Relaxed structures from a DFT study of P on Se's site in free-standing monolayer GaSe

They can include metastable forms and reference structures, such as a clean host or a free molecule. Learned potentials proposed many of the starting structures, and made any amorphous part.

A slab (Ga72PSe71, charge -2, net moment 1 μB), relaxed in r2SCAN+rVV10:
144
Lattice="22.5035 0 0 -11.2517 19.4886 0 0 0 21" pbc="T T F"
Se 0.002 2.164 8.099
Se 3.736 2.167 8.089
Se 7.497 2.165 8.073
Se 11.252 2.165 8.067
Se 15.009 2.165 8.068
Se 18.772 2.167 8.084
Se -1.867 5.396 8.086
Se 1.871 5.396 8.087
Se 5.62 5.408 8.073
Se 9.375 5.411 8.069
Se 13.13 5.412 8.067
Se 16.887 5.409 8.069
Se -3.747 8.656 8.07
Se 0.002 8.653 8.076
Se 3.749 8.655 8.071
Se 7.501 8.659 8.068
Se 11.253 8.661 8.067
Se 15.006 8.66 8.068
Se -5.625 11.909 8.067
Se -1.874 11.906 8.069
Se 1.876 11.906 8.068
Se 5.629 11.908 8.066
Se 9.379 11.911 8.067
Se 13.129 11.912 8.068
Se -7.502 15.162 8.072
Se -3.752 15.159 8.071
Se 0 15.157 8.068
Se 3.754 15.158 8.067
Se 7.506 15.162 8.069
Se 11.254 15.166 8.072
Se -9.385 18.418 8.088
Se -5.633 18.41 8.08
Se -1.877 18.406 8.071
Se 1.878 18.406 8.068
Se 5.634 18.409 8.073
Se 9.39 18.419 8.085
Ga 7.495 0 9.232
Ga 11.253 -0.001 9.226
Ga 15.011 0 9.227
Ga 18.767 0.006 9.247
Ga 5.61 3.24 9.238
Ga 9.373 3.244 9.226
Ga 13.133 3.244 9.224
Ga 16.897 3.24 9.231
Ga -3.734 6.483 9.232
Ga 0.002 6.481 9.249
Ga 3.736 6.483 9.235
Ga 7.493 6.489 9.228
Ga 11.253 6.493 9.224
Ga 15.014 6.489 9.226
Ga -5.619 9.741 9.225
Ga -1.871 9.737 9.229
Ga 1.874 9.737 9.23
Ga 5.622 9.74 9.224
Ga 9.375 9.745 9.225
Ga 13.131 9.745 9.224
Ga -7.499 12.998 9.226
Ga -3.749 12.992 9.227
Ga 0.002 12.989 9.225
Ga 3.752 12.991 9.224
Ga 7.503 12.997 9.223
Ga 11.253 13.003 9.227
Ga -5.629 16.246 9.232
Ga -1.876 16.241 9.228
Ga 1.879 16.241 9.224
Ga 5.632 16.245 9.227
Ga -9.377 16.259 9.236
Ga 9.381 16.26 9.232
Ga 0.002 0.013 9.314
Ga 3.739 0.007 9.254
Ga -1.861 3.24 9.313
Ga 1.865 3.241 9.315
Ga 3.735 0.01 11.691
Ga 7.496 -0.001 11.666
Ga 11.253 -0.001 11.661
Ga 15.01 -0.001 11.661
Ga 18.769 0.008 11.684
Ga 5.599 3.236 11.67
Ga 9.373 3.244 11.66
Ga 13.134 3.244 11.658
Ga 16.908 3.237 11.663
Ga -3.726 6.475 11.665
Ga 0.001 6.478 11.686
Ga 3.727 6.475 11.668
Ga 7.49 6.489 11.663
Ga 11.253 6.492 11.658
Ga 15.016 6.488 11.66
Ga -5.619 9.741 11.659
Ga -1.871 9.738 11.663
Ga 1.874 9.738 11.664
Ga 5.622 9.74 11.658
Ga 9.375 9.745 11.659
Ga 13.131 9.745 11.658
Ga -7.499 12.998 11.66
Ga -3.75 12.992 11.662
Ga 0.002 12.989 11.66
Ga 3.752 12.992 11.659
Ga 7.503 12.998 11.657
Ga 11.253 13.006 11.661
Ga -5.628 16.246 11.667
Ga -1.876 16.241 11.662
Ga 1.879 16.241 11.659
Ga 5.63 16.245 11.661
Ga -9.379 16.27 11.669
Ga 9.383 16.27 11.665
Ga -0.001 0.163 11.755
Ga -1.732 3.164 11.755
Ga 1.732 3.167 11.756
Se 3.751 2.168 12.837
Se 7.502 2.166 12.819
Se 11.254 2.166 12.816
Se 15.006 2.166 12.814
Se 18.754 2.166 12.831
Se -1.876 5.411 12.833
Se 1.877 5.41 12.835
Se 5.622 5.41 12.822
Se 9.377 5.412 12.816
Se 13.13 5.411 12.815
Se 16.884 5.409 12.818
Se -3.75 8.658 12.815
Se 0.002 8.667 12.825
Se 3.753 8.659 12.816
Se 7.501 8.66 12.816
Se 11.253 8.661 12.813
Se 15.005 8.66 12.815
Se -5.626 11.908 12.817
Se -1.874 11.909 12.818
Se 1.877 11.91 12.818
Se 5.629 11.908 12.814
Se 9.377 11.911 12.815
Se 13.128 11.91 12.815
Se -7.502 15.156 12.819
Se -3.748 15.157 12.82
Se 0.002 15.157 12.816
Se 3.752 15.157 12.816
Se 7.504 15.157 12.814
Se 11.252 15.163 12.82
Se -9.379 18.404 12.836
Se -5.621 18.403 12.828
Se -1.873 18.405 12.82
Se 1.877 18.405 12.816
Se 5.622 18.402 12.822
Se 9.379 18.405 12.833
P 0 2.164 12.934

A slab (Ga72PSe71, charge +1), relaxed in HSE06:
144
Lattice="22.6561 0 0 -11.328 19.6207 0 0 0 21" pbc="T T F"
Se 7.56 2.179 8.11
Se 11.328 2.18 8.115
Se 15.097 2.179 8.11
Se 5.675 5.457 8.103
Se 9.443 5.451 8.114
Se 13.213 5.451 8.114
Se 16.981 5.457 8.103
Se -3.779 8.727 8.11
Se 0 8.731 8.108
Se 3.779 8.728 8.111
Se 7.555 8.723 8.114
Se 11.328 8.72 8.11
Se 15.102 8.722 8.114
Se -5.664 11.99 8.115
Se -1.888 11.991 8.118
Se 1.889 11.991 8.118
Se 5.664 11.991 8.115
Se 9.439 11.987 8.114
Se 13.217 11.987 8.114
Se 11.328 15.248 8.103
Se -7.547 15.255 8.11
Se -3.775 15.26 8.117
Se 0 15.261 8.115
Se 3.776 15.26 8.118
Se 7.547 15.255 8.111
Se -5.655 18.525 8.108
Se -1.887 18.531 8.117
Se 1.887 18.531 8.118
Se 5.655 18.525 8.109
Se 0.001 2.18 8.19
Se 3.799 2.177 8.155
Se 18.859 2.177 8.162
Se -1.896 5.471 8.161
Se 1.897 5.472 8.156
Se -9.426 18.513 8.158
Se 9.427 18.513 8.159
Ga 1.919 3.288 9.246
Ga 20.742 3.286 9.248
Ga 11.329 19.588 9.248
Ga 7.561 0.001 9.271
Ga 11.328 0.002 9.272
Ga 15.096 0.001 9.272
Ga 5.709 3.295 9.276
Ga 9.447 3.274 9.269
Ga 13.209 3.274 9.269
Ga 16.946 3.296 9.277
Ga 7.564 6.547 9.268
Ga 11.328 6.545 9.269
Ga 15.092 6.547 9.269
Ga 0.002 6.582 9.283
Ga 3.82 6.567 9.276
Ga 18.835 6.568 9.277
Ga -1.893 9.817 9.271
Ga 1.893 9.818 9.272
Ga 5.672 9.815 9.27
Ga 9.444 9.808 9.269
Ga 13.212 9.808 9.269
Ga 16.985 9.814 9.269
Ga -3.777 13.08 9.271
Ga 0 13.083 9.272
Ga 3.777 13.08 9.272
Ga 7.552 13.072 9.27
Ga 11.328 13.066 9.268
Ga 15.104 13.072 9.269
Ga -5.66 16.343 9.271
Ga -1.885 16.349 9.272
Ga 1.886 16.349 9.272
Ga 5.661 16.343 9.272
Ga 9.439 16.299 9.277
Ga 13.217 16.299 9.276
Ga -7.516 19.601 9.282
Ga 7.516 19.599 9.284
Ga 7.561 0.001 11.729
Ga 11.328 0.001 11.728
Ga 15.095 0.001 11.73
Ga 5.707 3.294 11.727
Ga 9.447 3.274 11.727
Ga 13.208 3.274 11.727
Ga 16.947 3.294 11.728
Ga 7.564 6.547 11.727
Ga 11.328 6.545 11.726
Ga 15.091 6.548 11.727
Ga 0.002 6.574 11.733
Ga 3.818 6.566 11.728
Ga 18.837 6.567 11.728
Ga -1.893 9.817 11.729
Ga 1.893 9.817 11.73
Ga 5.671 9.815 11.727
Ga 9.444 9.808 11.726
Ga 13.212 9.808 11.726
Ga 16.985 9.815 11.727
Ga -3.777 13.08 11.728
Ga 0 13.083 11.728
Ga 3.777 13.08 11.728
Ga 7.552 13.072 11.728
Ga 11.328 13.066 11.727
Ga 15.104 13.072 11.727
Ga -5.66 16.343 11.729
Ga -1.886 16.349 11.728
Ga 1.886 16.349 11.728
Ga 5.661 16.342 11.73
Ga 9.439 16.3 11.728
Ga 13.218 16.301 11.727
Ga -7.522 19.605 11.733
Ga 7.522 19.603 11.734
Ga 1.917 3.287 11.776
Ga 20.739 3.287 11.784
Ga 11.328 19.587 11.781
P 0 2.18 12.448
Se 3.805 2.182 12.855
Se 7.563 2.179 12.888
Se 11.328 2.181 12.882
Se 15.093 2.179 12.889
Se 18.85 2.182 12.855
Se -1.904 5.476 12.854
Se 1.904 5.474 12.856
Se 5.678 5.458 12.896
Se 9.444 5.452 12.881
Se 13.212 5.452 12.881
Se 16.977 5.459 12.897
Se -3.781 8.731 12.889
Se 0 8.733 12.893
Se 3.781 8.73 12.889
Se 7.555 8.723 12.881
Se 11.328 8.72 12.884
Se 15.101 8.723 12.881
Se -5.664 11.99 12.882
Se -1.888 11.992 12.882
Se 1.888 11.992 12.882
Se 5.664 11.99 12.883
Se 9.44 11.986 12.881
Se 13.217 11.987 12.881
Se 11.328 15.244 12.896
Se -7.546 15.252 12.888
Se -3.775 15.26 12.882
Se 0 15.261 12.884
Se 3.775 15.259 12.882
Se 7.546 15.251 12.889
Se -9.426 18.504 12.855
Se -5.653 18.525 12.892
Se -1.887 18.53 12.882
Se 1.886 18.53 12.882
Se 5.653 18.524 12.894
Se 9.427 18.504 12.855

A slab (Ga72PSe71, net moment 1 μB), relaxed in HSE06:
144
Lattice="22.6561 0 0 -11.328 19.6207 0 0 0 21" pbc="T T F"
Se 3.781 2.178 8.127
Se 7.553 2.18 8.116
Se 11.328 2.18 8.115
Se 15.103 2.18 8.117
Se 18.876 2.178 8.127
Se -1.888 5.455 8.127
Se 1.889 5.455 8.127
Se 5.664 5.45 8.117
Se 9.44 5.45 8.115
Se 13.216 5.45 8.115
Se 16.992 5.45 8.117
Se -3.776 8.722 8.116
Se 0 8.72 8.12
Se 3.777 8.722 8.116
Se 7.552 8.72 8.115
Se 11.328 8.72 8.113
Se 15.104 8.72 8.115
Se -5.663 11.991 8.115
Se -1.888 11.99 8.117
Se 1.888 11.99 8.117
Se 5.664 11.991 8.115
Se 9.44 11.991 8.115
Se 13.216 11.991 8.115
Se -7.551 15.26 8.116
Se -3.776 15.261 8.117
Se 0 15.261 8.116
Se 3.776 15.261 8.117
Se 7.551 15.26 8.117
Se 11.328 15.261 8.117
Se -9.436 18.528 8.127
Se -5.664 18.531 8.12
Se -1.888 18.531 8.117
Se 1.889 18.531 8.117
Se 5.665 18.531 8.121
Se 9.436 18.528 8.127
Se 0 2.18 8.168
Ga 3.78 -0.002 9.281
Ga 7.553 0.001 9.271
Ga 11.328 0 9.269
Ga 15.103 0.001 9.271
Ga 1.904 3.279 9.288
Ga 5.67 3.272 9.274
Ga 9.442 3.27 9.268
Ga 13.215 3.27 9.268
Ga 16.986 3.272 9.274
Ga 20.753 3.279 9.288
Ga 0 6.544 9.281
Ga 3.781 6.545 9.274
Ga 7.553 6.541 9.268
Ga 11.328 6.541 9.267
Ga 15.104 6.541 9.268
Ga 18.875 6.545 9.274
Ga -5.665 9.811 9.268
Ga -1.889 9.811 9.271
Ga 1.889 9.811 9.271
Ga 5.665 9.811 9.268
Ga 9.441 9.81 9.267
Ga 13.216 9.81 9.267
Ga -7.551 13.079 9.268
Ga -3.776 13.08 9.269
Ga 0 13.081 9.269
Ga 3.776 13.08 9.269
Ga 7.552 13.079 9.268
Ga 11.328 13.08 9.268
Ga -5.664 16.349 9.271
Ga 5.664 16.35 9.271
Ga 9.439 16.344 9.274
Ga 13.217 16.344 9.274
Ga -1.888 16.35 9.269
Ga 1.888 16.35 9.269
Ga 7.549 19.619 9.281
Ga 11.328 19.603 9.288
Ga 3.778 -0.001 11.737
Ga 7.554 0 11.727
Ga 11.328 0 11.725
Ga 15.102 0 11.728
Ga 18.879 -0.001 11.737
Ga 5.672 3.272 11.729
Ga 9.443 3.27 11.724
Ga 13.214 3.27 11.724
Ga 16.984 3.272 11.729
Ga -3.782 6.546 11.729
Ga 0 6.542 11.737
Ga 3.782 6.546 11.729
Ga 7.554 6.541 11.724
Ga 11.328 6.541 11.723
Ga 15.103 6.541 11.725
Ga -5.665 9.812 11.724
Ga -1.889 9.812 11.727
Ga 1.889 9.812 11.728
Ga 5.666 9.812 11.724
Ga 9.441 9.81 11.723
Ga 13.216 9.81 11.723
Ga -7.551 13.078 11.724
Ga -3.776 13.08 11.725
Ga 0 13.081 11.726
Ga 3.776 13.08 11.725
Ga 7.551 13.078 11.724
Ga 11.328 13.079 11.725
Ga -9.437 16.343 11.729
Ga -5.663 16.349 11.727
Ga 5.664 16.349 11.728
Ga 9.438 16.343 11.729
Ga -1.887 16.35 11.726
Ga 1.888 16.35 11.726
Ga -1.891 3.272 11.769
Ga 1.891 3.272 11.769
Ga -11.328 19.617 11.769
P 0 2.18 12.594
Se 3.795 2.18 12.887
Se 7.559 2.18 12.88
Se 11.328 2.18 12.878
Se 15.097 2.18 12.88
Se 18.861 2.18 12.887
Se -1.897 5.467 12.887
Se 1.898 5.467 12.887
Se 5.668 5.453 12.881
Se 9.442 5.451 12.876
Se 13.215 5.451 12.876
Se 16.988 5.453 12.881
Se -3.779 8.726 12.88
Se 0 8.725 12.882
Se 3.78 8.726 12.88
Se 7.553 8.721 12.876
Se 11.328 8.72 12.876
Se 15.103 8.721 12.876
Se -5.664 11.99 12.878
Se -1.888 11.992 12.879
Se 1.888 11.992 12.879
Se 5.664 11.99 12.878
Se 9.44 11.989 12.876
Se 13.216 11.989 12.876
Se -7.549 15.254 12.88
Se -3.774 15.26 12.879
Se 0 15.261 12.879
Se 3.775 15.26 12.879
Se 7.549 15.255 12.88
Se 11.328 15.256 12.881
Se -9.43 18.514 12.887
Se -5.659 18.528 12.882
Se -1.886 18.53 12.879
Se 1.887 18.53 12.879
Se 5.66 18.528 12.882
Se 9.431 18.514 12.887

A slab (Ga72PSe71, net moment 1 μB), relaxed in HSE06:
144
Lattice="22.6561 0 0 -11.328 19.6207 0 0 0 21" pbc="T T F"
Se -0.12 2.111 7.745
Se 18.76 2.161 7.749
Se 9.363 18.436 7.749
Se 15.042 2.183 7.947
Se -1.875 5.548 7.889
Se 16.972 5.471 7.944
Se 7.524 15.205 7.947
Se 11.336 15.233 7.944
Se -9.349 18.493 7.889
Se 5.608 18.499 7.897
Se 11.266 2.184 8.032
Se 13.18 5.453 7.999
Se -3.778 8.747 7.991
Se 11.306 8.707 8.021
Se 15.094 8.727 7.989
Se 5.637 11.935 8.032
Se -5.661 11.992 7.997
Se -1.882 11.989 8.016
Se 9.425 11.958 7.998
Se 13.217 11.978 7.989
Se -7.53 15.246 7.991
Se 3.748 15.228 7.984
Se -3.774 15.266 8.016
Se -0.014 15.253 8.018
Se 1.846 18.523 7.984
Se 7.447 2.196 8.147
Se 9.389 5.442 8.079
Se 3.737 8.621 8.147
Se 0.015 8.698 8.07
Se 7.519 8.68 8.079
Se 1.883 11.952 8.052
Se -1.924 18.546 8.052
Se -5.676 18.555 8.071
Se 5.601 5.414 8.174
Se 3.603 2.212 8.361
Se 1.829 5.284 8.361
Ga 20.632 3.281 8.855
Ga 11.27 19.497 8.855
Ga 7.538 19.612 8.949
Ga 16.97 3.261 9.043
Ga 9.421 16.336 9.043
Ga 13.184 3.27 9.146
Ga -3.777 6.545 9.093
Ga 15.089 6.541 9.126
Ga 16.986 9.815 9.147
Ga 7.536 13.052 9.146
Ga 11.322 13.067 9.126
Ga 15.105 13.073 9.147
Ga -9.437 16.347 9.093
Ga 1.88 16.346 9.148
Ga 5.65 16.335 9.09
Ga 3.756 19.616 9.09
Ga 11.311 0 9.177
Ga 9.399 3.266 9.232
Ga 11.308 6.535 9.185
Ga -1.891 9.812 9.174
Ga 5.64 9.777 9.232
Ga 9.426 9.796 9.185
Ga 13.207 9.805 9.152
Ga -3.777 13.08 9.161
Ga -0.002 13.075 9.181
Ga 3.768 13.066 9.177
Ga -5.664 16.347 9.174
Ga -1.894 16.352 9.181
Ga 1.483 3.036 9.338
Ga -0.064 6.544 9.267
Ga 7.519 6.521 9.27
Ga 1.875 9.794 9.252
Ga -7.581 19.564 9.267
Ga -3.797 19.618 9.252
Ga 5.599 3.279 9.394
Ga 3.751 6.479 9.393
Ga 0.104 0.044 11.283
Ga -1.796 3.338 11.283
Ga 18.937 0.033 11.41
Ga 15.14 0.01 11.544
P 0.447 2.438 11.454
Ga 17.079 3.266 11.502
Ga 5.69 16.377 11.544
Ga 9.48 16.428 11.502
Ga 11.355 0.002 11.633
Ga 13.258 3.271 11.6
Ga -3.755 6.53 11.554
Ga 11.341 6.542 11.641
Ga 15.116 6.536 11.581
Ga -5.663 9.808 11.603
Ga -1.889 9.827 11.63
Ga 9.448 9.821 11.641
Ga 13.22 9.813 11.609
Ga -7.554 13.083 11.603
Ga -3.774 13.082 11.617
Ga 0.007 13.09 11.638
Ga 3.791 13.103 11.633
Ga 7.574 13.117 11.6
Ga 11.33 13.093 11.581
Ga -5.65 16.342 11.63
Ga -9.438 16.374 11.554
Ga -1.876 16.351 11.638
Ga 1.909 16.363 11.604
Ga 9.475 3.265 11.686
Ga 7.559 6.545 11.729
Ga -0.004 6.564 11.726
Ga 1.888 9.825 11.707
Ga 5.677 9.843 11.686
Ga -7.534 19.606 11.726
Ga -3.764 19.614 11.707
Ga 5.691 3.285 11.841
Ga 3.803 6.556 11.841
Se 19.052 2.195 12.562
Se 5.749 18.58 12.642
Se 9.538 18.672 12.562
Se 15.195 2.187 12.691
Se -1.9 5.359 12.702
Se 17.02 5.426 12.691
Se -3.776 8.696 12.744
Se -7.573 15.272 12.744
Se 3.818 15.302 12.746
Se 7.603 15.336 12.691
Se 11.321 15.297 12.69
Se 1.945 18.546 12.746
Se -9.526 18.566 12.701
Se 11.395 2.178 12.791
Se 13.248 5.446 12.761
Se 9.478 5.454 12.832
Se 11.344 8.729 12.782
Se 15.111 8.711 12.751
Se -0.033 8.766 12.842
Se 7.574 8.751 12.832
Se -5.667 11.989 12.761
Se -1.893 12.004 12.783
Se 1.9 12.031 12.808
Se 5.696 12.049 12.791
Se 9.453 12.021 12.761
Se 13.211 12.001 12.751
Se -3.767 15.25 12.783
Se 0.026 15.275 12.778
Se -5.641 18.479 12.842
Se -1.847 18.521 12.808
Se 7.63 2.165 12.884
Se 3.802 8.795 12.884
Se 5.708 5.476 12.972
Se 3.969 2.053 13.077
Se 1.874 5.68 13.076
Ga 1.758 3.195 13.255

A slab (Ga72PSe71, charge -1), relaxed in HSE06:
144
Lattice="22.6561 0 0 -11.328 19.6207 0 0 0 21" pbc="T T F"
Se 0 2.18 8.09
Se 3.761 2.182 8.077
Se 7.548 2.18 8.063
Se 11.328 2.18 8.06
Se 15.108 2.18 8.062
Se 18.895 2.182 8.078
Se -1.882 5.436 8.077
Se 1.882 5.436 8.077
Se 5.657 5.446 8.065
Se 9.438 5.449 8.061
Se 13.218 5.449 8.061
Se 16.999 5.446 8.065
Se -3.773 8.717 8.063
Se 0 8.713 8.069
Se 3.774 8.717 8.062
Se 7.55 8.719 8.061
Se 11.328 8.72 8.062
Se 15.106 8.719 8.061
Se -5.664 11.991 8.06
Se -1.887 11.989 8.061
Se 1.888 11.989 8.061
Se 5.664 11.991 8.06
Se 9.44 11.993 8.061
Se 13.216 11.993 8.061
Se -7.554 15.265 8.062
Se -3.777 15.262 8.061
Se 0 15.261 8.061
Se 3.777 15.262 8.061
Se 7.554 15.265 8.062
Se 11.328 15.268 8.065
Se -9.449 18.543 8.077
Se -5.67 18.534 8.069
Se -1.889 18.531 8.061
Se 1.889 18.531 8.061
Se 5.67 18.534 8.069
Se 9.449 18.543 8.078
Ga 3.763 0.008 9.236
Ga 7.546 0 9.216
Ga 11.328 -0.001 9.212
Ga 15.111 0.001 9.216
Ga 18.893 0.008 9.236
Ga 5.646 3.261 9.22
Ga 9.435 3.266 9.212
Ga 13.222 3.266 9.212
Ga 17.01 3.261 9.22
Ga -3.759 6.529 9.22
Ga 0 6.525 9.235
Ga 3.759 6.529 9.22
Ga 7.542 6.535 9.213
Ga 11.328 6.537 9.211
Ga 15.114 6.535 9.213
Ga -5.657 9.808 9.212
Ga -1.885 9.805 9.215
Ga 1.885 9.805 9.215
Ga 5.658 9.808 9.212
Ga 9.437 9.812 9.211
Ga 13.219 9.812 9.211
Ga -7.551 13.087 9.212
Ga -3.775 13.081 9.212
Ga 0 13.079 9.212
Ga 3.775 13.081 9.211
Ga 7.551 13.088 9.212
Ga 11.328 13.092 9.213
Ga -9.441 16.371 9.22
Ga -5.667 16.356 9.216
Ga -1.889 16.352 9.213
Ga 1.89 16.352 9.213
Ga 5.668 16.356 9.216
Ga 9.441 16.371 9.22
Ga 0 0.014 9.298
Ga -1.876 3.263 9.298
Ga 1.876 3.263 9.298
Ga 3.761 0.009 11.695
Ga 7.547 0 11.672
Ga 11.328 -0.001 11.668
Ga 15.11 0 11.672
Ga 18.896 0.009 11.696
Ga 5.634 3.257 11.675
Ga 9.434 3.265 11.667
Ga 13.222 3.265 11.667
Ga 17.022 3.257 11.675
Ga -3.749 6.521 11.675
Ga 0 6.523 11.695
Ga 3.749 6.521 11.675
Ga 7.541 6.534 11.668
Ga 11.328 6.537 11.667
Ga 15.116 6.534 11.668
Ga -5.657 9.808 11.667
Ga -1.885 9.806 11.672
Ga 1.886 9.806 11.672
Ga 5.657 9.808 11.667
Ga 9.437 9.812 11.667
Ga 13.219 9.812 11.667
Ga -7.551 13.088 11.667
Ga -3.775 13.081 11.668
Ga 0 13.079 11.668
Ga 3.775 13.081 11.668
Ga 7.551 13.088 11.667
Ga 11.328 13.094 11.668
Ga -9.443 16.383 11.675
Ga -5.667 16.355 11.672
Ga -1.889 16.351 11.669
Ga 1.89 16.351 11.669
Ga 5.667 16.355 11.672
Ga 9.443 16.383 11.675
Ga 0 0.168 11.762
Ga -1.742 3.186 11.762
Ga 1.743 3.186 11.762
Se 3.777 2.18 12.837
Se 7.552 2.181 12.819
Se 11.328 2.18 12.817
Se 15.104 2.181 12.819
Se 18.88 2.18 12.838
Se 5.66 5.448 12.818
Se 9.439 5.449 12.816
Se 13.218 5.449 12.816
Se 16.997 5.448 12.819
Se -1.888 5.451 12.837
Se 1.888 5.451 12.837
Se -3.776 8.72 12.819
Se 0 8.728 12.825
Se 3.776 8.72 12.818
Se 7.551 8.72 12.816
Se 11.328 8.72 12.816
Se 15.106 8.72 12.816
Se -5.664 11.991 12.817
Se -1.888 11.993 12.819
Se 1.889 11.993 12.819
Se 5.664 11.991 12.817
Se 9.44 11.992 12.816
Se 13.216 11.992 12.816
Se -7.553 15.261 12.818
Se -3.774 15.259 12.82
Se 0 15.261 12.818
Se 3.774 15.259 12.819
Se 7.553 15.261 12.819
Se 11.328 15.266 12.819
Se -9.439 18.531 12.837
Se -5.657 18.527 12.825
Se -1.886 18.53 12.82
Se 1.886 18.53 12.82
Se 5.657 18.527 12.825
Se 9.44 18.53 12.838
P 0.001 2.18 12.94

A slab (Ga72PSe71, charge +1), relaxed in rev-vdW-DF2:
144
Lattice="22.7553 0 0 -11.3777 19.7067 0 0 0 21" pbc="T T F"
Se -0.141 2.108 7.815
Se 18.819 2.164 7.829
Se 9.387 18.499 7.829
Se 15.096 2.19 8.041
Se 17.039 5.494 8.038
Se -1.897 5.576 7.959
Se 7.548 15.263 8.04
Se 11.381 15.293 8.037
Se -9.394 18.56 7.958
Se 5.623 18.574 7.991
Se 11.313 2.192 8.129
Se 13.237 5.476 8.093
Se 11.357 8.746 8.117
Se -3.8 8.788 8.085
Se 15.158 8.766 8.085
Se -5.687 12.044 8.096
Se -1.894 12.041 8.116
Se 1.888 12.007 8.145
Se 5.658 11.986 8.129
Se 9.465 12.01 8.093
Se 13.274 12.029 8.085
Se -7.563 15.306 8.085
Se -3.793 15.33 8.117
Se -0.018 15.317 8.117
Se 3.759 15.292 8.082
Se -1.932 18.623 8.145
Se 1.849 18.601 8.082
Se 7.485 2.204 8.23
Se 9.436 5.466 8.171
Se 0.013 8.744 8.153
Se 3.755 8.665 8.23
Se 7.556 8.723 8.171
Se -5.695 18.63 8.153
Se 5.636 5.443 8.261
Se 3.63 2.218 8.439
Se 1.84 5.318 8.438
Ga 20.693 3.298 8.934
Ga 11.306 19.555 8.933
Ga 7.559 19.692 9.06
Ga 17.026 3.274 9.162
Ga 18.946 6.578 9.207
Ga 11.371 13.117 9.25
Ga 5.669 16.402 9.214
Ga 9.452 16.392 9.161
Ga 13.273 16.403 9.206
Ga 3.765 19.7 9.214
Ga 13.237 3.287 9.271
Ga -0.078 6.578 9.342
Ga 11.365 6.567 9.308
Ga 15.149 6.573 9.25
Ga 9.474 9.843 9.308
Ga 13.265 9.848 9.278
Ga -1.907 9.857 9.294
Ga 17.053 9.858 9.273
Ga -3.798 13.134 9.289
Ga -0.006 13.133 9.307
Ga 3.782 13.124 9.302
Ga 7.569 13.104 9.27
Ga 15.168 13.123 9.273
Ga -5.691 16.411 9.294
Ga -1.903 16.42 9.307
Ga 1.885 16.416 9.275
Ga -7.616 19.634 9.342
Ga -0.017 19.705 9.302
Ga 1.482 3.045 9.38
Ga 9.446 3.283 9.351
Ga 7.571 6.561 9.384
Ga 1.883 9.843 9.363
Ga 5.67 9.823 9.351
Ga -3.808 19.7 9.363
Ga 5.642 3.297 9.487
Ga 3.779 6.521 9.486
Ga -1.889 3.395 11.373
Ga -11.278 19.658 11.373
Ga 19.009 0.027 11.522
P 0.375 2.406 11.498
Ga 17.133 3.28 11.625
Ga 9.51 16.481 11.624
Ga 15.199 0.007 11.67
Ga 13.314 3.289 11.728
Ga -3.794 6.572 11.673
Ga 15.176 6.569 11.708
Ga 13.28 9.857 11.737
Ga 17.06 9.854 11.731
Ga -3.795 13.136 11.748
Ga 11.381 13.143 11.707
Ga 15.167 13.132 11.731
Ga 7.609 13.17 11.727
Ga -9.48 16.419 11.672
Ga 1.913 16.432 11.734
Ga 5.71 16.443 11.67
Ga 11.404 0 11.76
Ga 9.53 3.288 11.809
Ga -0.058 6.616 11.801
Ga 7.631 6.595 11.845
Ga 11.403 6.576 11.766
Ga -1.906 9.869 11.754
Ga 1.898 9.877 11.819
Ga 5.717 9.894 11.809
Ga 9.5 9.871 11.766
Ga 0.003 13.147 11.765
Ga 3.805 13.161 11.76
Ga -5.68 16.406 11.754
Ga -1.886 16.42 11.765
Ga -7.574 19.632 11.801
Ga -3.772 19.696 11.819
Ga 5.797 3.343 11.933
Ga 3.897 6.633 11.933
Se 19.128 2.201 12.708
Ga 2.053 3.376 12.677
Se 9.574 18.748 12.707
Se 15.256 2.193 12.849
Se -1.914 5.385 12.85
Se 17.092 5.448 12.841
Se 7.631 15.399 12.848
Se 11.368 15.362 12.841
Se -9.568 18.641 12.849
Se 5.775 18.661 12.792
Se 11.442 2.187 12.947
Se 13.309 5.471 12.919
Se -3.795 8.733 12.9
Se 15.177 8.748 12.909
Se 11.396 8.769 12.939
Se -5.694 12.04 12.921
Se -1.901 12.049 12.939
Se 5.719 12.1 12.947
Se 9.496 12.075 12.919
Se 13.268 12.054 12.909
Se -7.609 15.338 12.899
Se -3.79 15.32 12.939
Se 0.021 15.339 12.935
Se 3.831 15.367 12.903
Se 1.95 18.625 12.904
Se 7.666 2.172 13.039
Se 9.529 5.48 12.988
Se -0.022 8.786 12.989
Se 3.818 8.837 13.038
Se 7.614 8.797 12.988
Se 1.906 12.077 12.964
Se -5.676 18.579 12.989
Se -1.862 18.603 12.964
Se 5.759 5.515 13.122
Se 3.982 2.089 13.184
Se 1.904 5.689 13.185
